Relaxed structures from a DFT study of the gas-phase oxidative addition Ru(dmbd)(CO)2 + CH3CH2I → Ru(C2H5)(dmbd)I(CO)2; dmbd: 2,3-dimethylbutadiene

They can include metastable forms and fragments. Learned potentials proposed many of the starting structures.

A free molecule (8 C, 10 H, 2 O and 1 Ru atoms, singlet), relaxed in ωB97X-D3(BJ):
21
pbc="F F F"
Ru -0.256 0.334 1.32
C 1.002 1.269 -0.028
H 2.069 1.361 0.203
H 0.571 2.211 -0.388
C 0.591 0.01 -0.642
C 1.6 -1.022 -1.081
H 2.537 -0.902 -0.518
H 1.248 -2.053 -0.941
H 1.836 -0.89 -2.15
C -0.818 -0.168 -0.743
C -1.672 0.879 -0.254
H -2.741 0.648 -0.195
H -1.461 1.923 -0.501
C -1.413 -1.499 -1.14
H -0.83 -2.354 -0.768
H -1.451 -1.574 -2.24
H -2.443 -1.59 -0.767
C 1.214 -0.311 2.327
O 2.138 -0.69 2.89
C -0.752 1.732 2.507
O -0.97 2.684 3.107

A free molecule (10 C, 15 H, 1 I, 2 O and 1 Ru atoms, singlet), relaxed in ωB97X-D3(BJ):
29
pbc="F F F"
Ru -0.23 0.923 0.061
C -2.279 0.783 0.717
H -2.52 1.755 1.167
H -2.973 0.662 -0.131
C -2.529 -0.327 1.73
H -2.294 -1.324 1.32
H -1.927 -0.179 2.64
H -3.591 -0.345 2.035
C 0.654 -0.757 1.473
H 0.003 -1.463 1.99
H 1.178 -0.042 2.106
C 1.019 -1.026 0.168
C 0.625 -2.336 -0.471
H -0.191 -2.809 0.093
H 1.494 -3.014 -0.437
H 0.32 -2.246 -1.52
C 1.734 0.001 -0.619
C 2.094 1.191 -0.004
H 2.27 1.272 1.066
H 2.517 1.992 -0.615
C 2.057 -0.236 -2.077
H 1.245 -0.714 -2.639
H 2.942 -0.89 -2.149
H 2.303 0.715 -2.569
C -0.592 2.602 -0.705
O -0.792 3.612 -1.194
C -1.013 0.079 -1.41
O -1.555 -0.388 -2.304
I 0.031 2.509 2.276

The reactants' complex (10 C, 15 H, 1 I, 2 O and 1 Ru atoms, singlet), relaxed in ωB97X-D3(BJ):
29
pbc="F F F"
Ru 0.008 1.428 0.041
C 1.133 1.47 -1.739
H 2.222 1.581 -1.686
H 0.681 2.118 -2.497
C 0.629 0.112 -1.583
C 1.561 -1.072 -1.523
H 2.544 -0.765 -1.139
H 1.182 -1.886 -0.89
H 1.715 -1.482 -2.536
C -0.783 0.013 -1.459
C -1.524 1.255 -1.494
H -2.588 1.177 -1.244
H -1.318 1.984 -2.283
C -1.488 -1.296 -1.207
H -0.886 -2.001 -0.619
H -1.727 -1.774 -2.171
H -2.436 -1.127 -0.677
C 1.535 1.204 1.134
O 2.471 1.049 1.784
C -0.189 3.296 0.293
O -0.271 4.439 0.337
C 0.039 -1.882 2.297
H 0.637 -1.501 1.456
H -0.772 -2.505 1.892
H 0.688 -2.518 2.921
C -0.507 -0.739 3.13
H 0.289 -0.123 3.567
H -1.178 -1.075 3.93
I -1.668 0.617 1.966
